Relaxed structures: Fm-3m RbI(100) on R-3m Cs2O(0001)

5 cells of RbI(100) on 9 of Cs2O(0001), with [001] along [10-10]; the film is strained by +2.2% and −1.6% in the plane and +0.2% along its normal. The learned potential PET-MAD placed the film on the substrate, for up to three pairs of terminations. DFT then relaxed up to 6 Å on each side of the interface, with the rest of the substrate held and the rest of the film rigid, and the same atoms of each slab alone.

The interface (54 Cs, 25 I, 27 O and 25 Rb atoms), relaxed in r2SCAN+rVV10:
131
Lattice="0 7.1961 0 -18.696 -3.598 0 0 0 48" pbc="T T F"
Cs -18.691 -3.596 6.935
Cs -16.613 0.002 6.935
Cs -12.459 0.002 6.935
Cs -8.304 0.002 6.935
Cs -4.149 0.002 6.935
Cs -14.536 3.6 6.935
Cs -10.381 3.6 6.935
Cs -6.226 3.6 6.935
Cs -2.072 3.6 6.935
O -14.543 -1.184 8.485
O -10.388 -1.184 8.485
O -6.233 -1.184 8.485
O -16.62 2.414 8.485
O -12.465 2.414 8.485
O -8.311 2.414 8.485
O -4.156 2.414 8.485
O -0.001 2.414 8.485
O -2.079 6.012 8.485
Cs -16.611 -2.397 9.952
Cs -12.457 -2.397 9.952
Cs -18.689 1.201 9.952
Cs -14.534 1.201 9.952
Cs -10.379 1.201 9.952
Cs -6.225 1.201 9.952
Cs -2.07 1.201 9.952
Cs -8.302 4.799 9.952
Cs -4.147 4.799 9.952
Cs -14.541 -1.199 13.267
Cs -10.387 -1.199 13.267
Cs -6.232 -1.199 13.267
Cs -16.619 2.399 13.267
Cs -12.464 2.399 13.267
Cs -8.309 2.399 13.267
Cs -4.155 2.399 13.267
Cs 0 2.399 13.267
Cs -2.077 5.997 13.267
O -16.619 -2.399 14.784
O -12.464 -2.399 14.784
O -14.541 1.199 14.784
O -10.387 1.199 14.784
O -6.232 1.199 14.784
O -2.077 1.199 14.784
O -8.309 4.797 14.784
O -4.155 4.797 14.784
O 0 4.797 14.784
Cs -16.619 0 16.301
Cs -12.464 0 16.301
Cs -8.309 0 16.301
Cs -4.155 0 16.301
Cs 0 0 16.301
Cs -14.541 3.598 16.301
Cs -10.387 3.598 16.301
Cs -6.232 3.598 16.301
Cs -2.077 3.598 16.301
Cs -16.611 -2.408 19.636
Cs -18.687 1.188 19.639
Cs -14.556 1.192 19.637
Cs -10.39 1.19 19.64
Cs -6.237 1.212 19.631
Cs -2.083 1.192 19.633
Cs -12.484 4.783 19.644
Cs -8.288 4.77 19.645
Cs -4.189 4.771 19.64
O -12.486 -0.003 21.123
O -8.305 -0.016 21.111
O -4.166 -0.014 21.105
O -18.684 3.598 21.119
O -10.381 3.602 21.115
O -2.095 3.604 21.108
O -16.629 -0.028 21.154
O -14.542 3.569 21.162
O -6.237 3.562 21.212
Cs -10.388 -1.251 22.63
Cs -6.232 -1.155 22.642
Cs -2.085 5.947 22.625
Cs -14.562 -1.182 22.658
Cs -16.609 2.412 22.658
Cs -12.464 2.361 22.662
Cs -8.312 2.373 22.679
Cs -4.159 2.376 22.674
Cs -0.011 2.361 22.655
I -10.004 4.068 26.328
Rb -6.26 4.12 26.346
I -2.52 4.081 26.319
I -17.48 -3.083 26.353
Rb -17.472 0.51 26.364
I -13.731 0.514 26.354
Rb -9.997 0.481 26.378
I -6.257 0.538 26.36
Rb -2.516 0.491 26.378
Rb -13.741 4.106 26.366
Rb -17.472 -3.109 30
I -17.474 0.489 29.994
Rb -13.735 0.488 30
I -9.995 0.475 30.001
Rb -6.256 0.494 30.002
I -2.515 0.479 30.001
I -13.733 4.086 29.995
Rb -9.994 4.073 29.989
I -6.255 4.092 29.986
Rb -2.518 4.077 29.986
I -17.473 -3.115 33.644
Rb -17.473 0.483 33.644
I -13.734 0.483 33.644
Rb -9.994 0.483 33.644
I -6.255 0.483 33.644
Rb -2.516 0.483 33.644
Rb -13.734 4.081 33.644
I -9.994 4.081 33.644
Rb -6.255 4.081 33.644
I -2.516 4.082 33.644
Rb -17.462 -3.106 37.314
I -17.479 0.485 37.307
Rb -13.722 0.492 37.314
I -10.001 0.485 37.307
Rb -6.244 0.492 37.314
I -2.522 0.485 37.307
I -13.74 4.083 37.307
Rb -9.983 4.09 37.314
I -6.261 4.083 37.307
Rb -2.505 4.09 37.314
I -17.473 -3.114 40.981
Rb -17.472 0.485 40.957
I -13.734 0.484 40.981
Rb -9.993 0.485 40.957
I -6.256 0.484 40.981
Rb -2.515 0.485 40.957
Rb -13.733 4.083 40.957
I -9.995 4.082 40.981
Rb -6.254 4.083 40.957
I -2.517 4.082 40.981

The strained slab of Fm-3m RbI(100) alone (25 I and 25 Rb atoms), relaxed in r2SCAN+rVV10:
50
Lattice="0 7.1961 0 -18.696 -3.598 0 0 0 28" pbc="T T F"
I -17.487 -3.151 6.667
Rb -17.488 0.447 6.713
I -13.747 0.463 6.665
Rb -10.004 0.469 6.715
I -6.268 0.456 6.667
Rb -2.524 0.46 6.713
Rb -13.752 4.058 6.713
I -10.015 4.066 6.656
Rb -6.276 4.053 6.713
I -2.538 4.059 6.669
Rb -17.473 -3.152 10.343
Rb -13.739 0.457 10.337
Rb -6.259 0.465 10.343
Rb -10 4.058 10.335
Rb -2.519 4.054 10.339
I -17.476 0.447 10.352
I -9.998 0.459 10.351
I -2.522 0.455 10.351
I -13.739 4.056 10.353
I -6.264 4.061 10.352
I -17.474 -3.136 14.007
Rb -17.474 0.462 14.007
I -13.734 0.462 14.007
Rb -9.995 0.462 14.007
I -6.256 0.462 14.007
Rb -2.517 0.462 14.007
Rb -13.734 4.06 14.007
I -9.995 4.06 14.007
Rb -6.256 4.06 14.007
I -2.517 4.06 14.007
Rb -17.462 -3.128 17.677
I -17.48 0.464 17.67
Rb -13.723 0.47 17.677
I -10.001 0.464 17.67
Rb -6.245 0.47 17.677
I -2.523 0.464 17.67
I -13.741 4.062 17.67
Rb -9.984 4.069 17.677
I -6.262 4.062 17.67
Rb -2.505 4.069 17.677
I -17.474 -3.135 21.344
Rb -17.473 0.464 21.32
I -13.735 0.463 21.344
Rb -9.994 0.464 21.32
I -6.256 0.463 21.344
Rb -2.516 0.464 21.32
Rb -13.733 4.062 21.32
I -9.996 4.061 21.344
Rb -6.255 4.062 21.32
I -2.517 4.061 21.344
